Relaxed surfaces of HfTi2N2 (R-3m)

Miller indices refer to the conventional cell with roughly a = 3.1 Å, c = 21.4 Å. A slab's termination, or an adsorbate's site, needn't be the most stable one. Unless it was free, the lattice is the bulk crystal's, which may come from another functional.

A (01-15) slab (6 Hf, 12 N and 12 Ti atoms), relaxed in r2SCAN:
30
Lattice="3.0832 0 0 1.5416 8.6042 0 0 0 26.8735" pbc="T T F"
N 3.083 4.704 7.582
N 3.083 1.487 7.737
Ti 1.542 6.052 7.671
Hf 1.542 3.112 7.761
Ti 1.542 0.12 8.032
Ti 3.083 4.767 9.822
N 1.542 3.304 9.89
Hf 3.083 1.716 10.028
N 1.542 0.106 10.084
Ti 1.542 7.199 10.242
Ti 1.542 3.379 12.047
N 3.083 1.92 12.231
Hf 1.542 0.315 12.288
N 1.542 7.319 12.371
Ti 3.083 5.849 12.527
Ti 3.083 2.011 14.347
N 1.542 0.54 14.503
N 3.083 5.939 14.642
Hf 1.542 7.544 14.586
Ti 1.542 4.48 14.827
Ti 1.542 0.661 16.631
Hf 3.083 6.143 16.845
N 1.542 7.754 16.789
N 1.542 4.555 16.984
Ti 3.083 3.092 17.052
Ti 1.542 7.74 18.841
Hf 1.542 4.747 19.112
N 3.083 6.373 19.137
Ti 1.542 1.808 19.202
N 3.083 3.156 19.292

A (01-18) slab (6 Hf, 12 N and 12 Ti atoms), relaxed in r2SCAN:
30
Lattice="3.0832 0 0 0 10.2434 0 0 0 25.5322" pbc="T T F"
N 1.542 4.936 7.639
Ti 0 3.556 7.671
Hf 0 6.544 8.011
N 1.542 8.133 8.161
Ti 0 9.449 8.51
Ti 1.542 1.603 9.473
N 0 3.085 9.61
Hf 1.542 4.68 9.922
N 0 6.271 10.128
Ti 1.542 7.715 10.374
Ti 0 9.988 11.335
N 1.542 1.232 11.529
Hf 0 2.818 11.799
N 1.542 4.398 12.12
Ti 0 5.864 12.255
Ti 1.542 8.161 13.277
N 0 9.628 13.412
Hf 1.542 0.965 13.734
N 0 2.551 14.003
Ti 1.542 4.038 14.197
Ti 0 6.311 15.158
N 1.542 7.755 15.405
Hf 0 9.346 15.61
N 1.542 0.697 15.922
Ti 0 2.179 16.06
Ti 1.542 4.576 17.022
N 0 5.893 17.371
Hf 1.542 7.481 17.521
Ti 1.542 0.226 17.861
N 0 9.09 17.894
